Relaxed structures: P-3m1 PtSe2(0001) on P42/mnm SnO2(110)

7 cells of PtSe2(0001) on 4 of SnO2(110), with [1-100] along [001]; the film is strained by +2.9% and −0.8% in the plane and −1.4% along its normal. The learned potential PET-MAD placed the film on the substrate, for up to three pairs of terminations. DFT then relaxed up to 6 Å on each side of the interface, with the rest of the substrate held and the rest of the film rigid, and the same atoms of each slab alone.

The interface (96 O, 21 Pt, 42 Se and 48 Sn atoms), relaxed in r2SCAN+rVV10:
207
Lattice="-6.4097 0 0 -3.2048 -13.4405 0 0 0 48" pbc="T T F"
O -6.411 -6.72 6.625
O -3.206 -6.72 6.625
O -3.206 0 6.625
O -0.001 0 6.625
O -8.012 -11.33 7.798
O -4.807 -11.33 7.798
O -8.013 -8.841 7.795
O -4.808 -8.841 7.795
Sn -4.808 -6.724 7.79
Sn -1.603 -6.724 7.79
O -4.807 -4.609 7.798
O -1.602 -4.609 7.798
O -4.808 -2.12 7.795
O -1.603 -2.12 7.795
Sn -4.808 -0.004 7.79
Sn -1.603 -0.004 7.79
Sn -6.411 -10.085 8.061
Sn -3.206 -10.085 8.061
Sn -6.411 -3.365 8.061
Sn -3.206 -3.365 8.061
O -6.408 -6.724 9.238
O -3.203 -6.724 9.238
O -6.408 -0.004 9.238
O -3.203 -0.004 9.238
O -6.41 -10.081 10.054
O -3.205 -10.081 10.054
O -6.41 -3.361 10.054
O -3.205 -3.361 10.054
O -8.012 -12.128 11.331
O -4.807 -12.128 11.331
O -8.012 -8.038 11.332
O -4.807 -8.038 11.332
Sn -6.41 -6.723 11.284
Sn -3.205 -6.723 11.284
O -4.807 -5.407 11.331
O -1.602 -5.407 11.331
O -4.807 -1.317 11.332
O -1.603 -1.317 11.332
Sn -3.205 -0.002 11.284
Sn 0 -0.002 11.284
Sn -8.012 -10.083 11.374
Sn -4.808 -10.083 11.374
Sn -4.808 -3.363 11.374
Sn -1.603 -3.363 11.374
O -6.41 -10.08 12.63
O -3.205 -10.08 12.63
O -6.41 -3.36 12.63
O -3.205 -3.36 12.63
O -6.41 -6.72 13.378
O -3.205 -6.72 13.378
O -3.205 0 13.378
O 0 0 13.378
O -8.012 -11.386 14.684
O -4.807 -11.386 14.684
Sn -6.41 -10.08 14.684
Sn -3.205 -10.08 14.684
O -8.012 -8.774 14.684
O -4.807 -8.774 14.684
Sn -4.807 -6.72 14.684
Sn -1.602 -6.72 14.684
O -4.807 -4.666 14.684
O -1.602 -4.666 14.684
Sn -6.41 -3.36 14.684
Sn -3.205 -3.36 14.684
O -4.807 -2.054 14.684
O -1.602 -2.054 14.684
Sn -4.807 0 14.684
Sn -1.602 0 14.684
O -6.41 -6.72 15.99
O -3.205 -6.72 15.99
O -3.205 0 15.99
O 0 0 15.99
O -6.41 -10.08 16.738
O -3.205 -10.08 16.738
O -6.41 -3.36 16.738
O -3.205 -3.36 16.738
O -8.012 -12.134 18.044
O -4.807 -12.134 18.044
Sn -8.012 -10.08 18.044
Sn -4.807 -10.08 18.044
O -8.012 -8.026 18.044
O -4.807 -8.026 18.044
Sn -6.41 -6.72 18.044
Sn -3.205 -6.72 18.044
O -4.807 -5.414 18.044
O -1.602 -5.414 18.044
Sn -4.807 -3.36 18.044
Sn -1.602 -3.36 18.044
O -4.807 -1.306 18.044
O -1.602 -1.306 18.044
Sn -3.205 0 18.044
Sn 0 0 18.044
O -6.41 -10.08 19.351
O -3.205 -10.08 19.351
O -6.41 -3.36 19.351
O -3.205 -3.36 19.351
O -6.41 -6.72 20.099
O -3.205 -6.72 20.099
O -3.205 0 20.099
O 0 0 20.099
Sn -8.013 -13.438 21.363
O -8.011 -11.394 21.407
O -4.807 -11.397 21.404
Sn -6.408 -10.08 21.433
Sn -3.205 -10.08 21.435
O -8.011 -8.765 21.407
O -4.807 -8.763 21.404
Sn -4.806 -6.718 21.362
Sn -1.604 -6.721 21.363
O -4.807 -4.674 21.404
O -1.602 -4.676 21.408
Sn -6.41 -3.36 21.434
Sn -3.205 -3.359 21.435
O -4.807 -2.043 21.408
O -1.602 -2.045 21.404
Sn -1.602 -0.001 21.362
O -6.41 -13.436 22.684
O -6.41 -6.723 22.684
O -3.206 -6.715 22.693
O -0.001 -0.004 22.693
O -6.399 -10.079 23.483
O -3.208 -10.079 23.48
O -6.408 -3.358 23.483
O -3.203 -3.358 23.483
Sn -6.411 -13.426 24.674
Sn -6.411 -6.731 24.674
Sn -3.208 -6.705 24.69
Sn -0.003 -0.011 24.69
O -8.018 -12.181 24.881
O -4.804 -12.186 24.936
Sn -7.999 -10.078 24.891
Sn -4.799 -10.079 24.901
O -8.018 -7.976 24.881
O -4.804 -7.971 24.936
O -4.823 -5.458 24.881
O -1.591 -5.468 24.94
Sn -4.802 -3.358 24.898
Sn -1.597 -3.359 24.898
O -1.618 -1.258 24.881
O -4.795 -1.249 24.941
O -6.404 -10.079 26.102
O -3.185 -10.078 26.085
O -3.198 -3.413 26.094
O -6.403 -3.303 26.095
Se -7.718 -12.013 28.372
Se -4.525 -10.079 28.421
Se -7.718 -8.145 28.372
Se -4.51 -6.255 28.351
Se -1.313 -4.345 28.38
Se -4.518 -2.373 28.38
Se -1.305 -0.462 28.351
Pt -5.563 -4.313 29.641
Pt -2.358 -2.404 29.641
Pt -5.565 -11.997 29.675
Pt -8.772 -10.079 29.66
Pt -5.565 -8.161 29.675
Pt -2.356 -6.239 29.676
Pt -5.561 -0.478 29.676
Se -3.406 -11.981 30.94
Se -6.599 -10.079 30.931
Se -3.406 -8.177 30.94
Se -6.614 -6.219 30.93
Se -3.397 -4.304 30.915
Se -6.602 -2.414 30.915
Se -3.409 -0.498 30.93
Se -7.601 -11.999 33.503
Se -4.396 -10.078 33.503
Se -7.601 -8.158 33.503
Se -4.396 -6.238 33.503
Se -1.192 -4.318 33.503
Se -4.396 -2.398 33.503
Se -1.192 -0.478 33.503
Pt -5.447 -11.998 34.786
Pt -8.652 -10.077 34.786
Pt -5.447 -8.157 34.786
Pt -2.242 -6.237 34.786
Pt -5.447 -4.317 34.786
Pt -2.242 -2.397 34.786
Pt -5.447 -0.477 34.786
Se -3.292 -11.998 36.066
Se -6.497 -10.078 36.066
Se -3.292 -8.157 36.066
Se -6.497 -6.237 36.066
Se -3.292 -4.317 36.066
Se -6.497 -2.397 36.066
Se -3.292 -0.477 36.066
Se -7.495 -12.006 38.743
Se -4.29 -10.086 38.743
Se -7.495 -8.166 38.743
Se -4.29 -6.246 38.743
Se -1.086 -4.326 38.743
Se -4.29 -2.405 38.743
Se -1.086 -0.485 38.743
Pt -5.335 -12.005 40.009
Pt -8.54 -10.085 40.009
Pt -5.335 -8.165 40.009
Pt -2.13 -6.245 40.009
Pt -5.335 -4.325 40.009
Pt -2.13 -2.405 40.009
Pt -5.335 -0.485 40.009
Se -3.177 -12.006 41.294
Se -6.382 -10.086 41.294
Se -3.177 -8.165 41.294
Se -6.382 -6.245 41.294
Se -3.177 -4.325 41.294
Se -6.382 -2.405 41.294
Se -3.177 -0.485 41.294

The strained slab of P-3m1 PtSe2(0001) alone (21 Pt and 42 Se atoms), relaxed in r2SCAN+rVV10:
63
Lattice="-6.4097 0 0 -3.2048 -13.4405 0 0 0 26.88" pbc="T T F"
Se -7.73 -11.989 6.979
Se -4.526 -10.07 6.98
Se -7.729 -8.151 6.975
Se -4.522 -6.232 6.978
Se -1.317 -4.314 6.98
Se -4.521 -2.391 6.981
Se -1.32 -0.472 6.984
Pt -5.571 -11.991 8.269
Pt -8.774 -10.069 8.267
Pt -5.572 -8.149 8.269
Pt -2.364 -6.234 8.27
Pt -5.567 -4.312 8.268
Pt -2.363 -2.394 8.271
Pt -5.568 -0.47 8.269
Se -3.41 -11.99 9.535
Se -6.614 -10.071 9.538
Se -3.412 -8.152 9.538
Se -6.615 -6.23 9.54
Se -3.408 -4.315 9.537
Se -6.612 -2.39 9.535
Se -3.406 -0.471 9.535
Se -7.605 -11.992 12.166
Se -4.401 -10.072 12.166
Se -7.605 -8.152 12.166
Se -4.401 -6.232 12.166
Se -1.196 -4.312 12.166
Se -4.401 -2.392 12.166
Se -1.196 -0.471 12.166
Pt -5.451 -11.991 13.449
Pt -8.656 -10.071 13.449
Pt -5.451 -8.151 13.449
Pt -2.247 -6.231 13.449
Pt -5.451 -4.311 13.449
Pt -2.247 -2.391 13.449
Pt -5.451 -0.47 13.449
Se -3.296 -11.991 14.729
Se -6.501 -10.071 14.729
Se -3.296 -8.151 14.729
Se -6.501 -6.231 14.729
Se -3.296 -4.311 14.729
Se -6.501 -2.391 14.729
Se -3.296 -0.471 14.729
Se -7.499 -11.999 17.406
Se -4.295 -10.079 17.406
Se -7.499 -8.159 17.406
Se -4.295 -6.239 17.406
Se -1.09 -4.319 17.406
Se -4.295 -2.399 17.406
Se -1.09 -0.479 17.406
Pt -5.339 -11.999 18.672
Pt -8.544 -10.079 18.672
Pt -5.339 -8.159 18.672
Pt -2.134 -6.238 18.672
Pt -5.339 -4.318 18.672
Pt -2.134 -2.398 18.672
Pt -5.339 -0.478 18.672
Se -3.181 -11.999 19.957
Se -6.386 -10.079 19.957
Se -3.181 -8.159 19.957
Se -6.386 -6.239 19.957
Se -3.181 -4.319 19.957
Se -6.386 -2.399 19.957
Se -3.181 -0.479 19.957
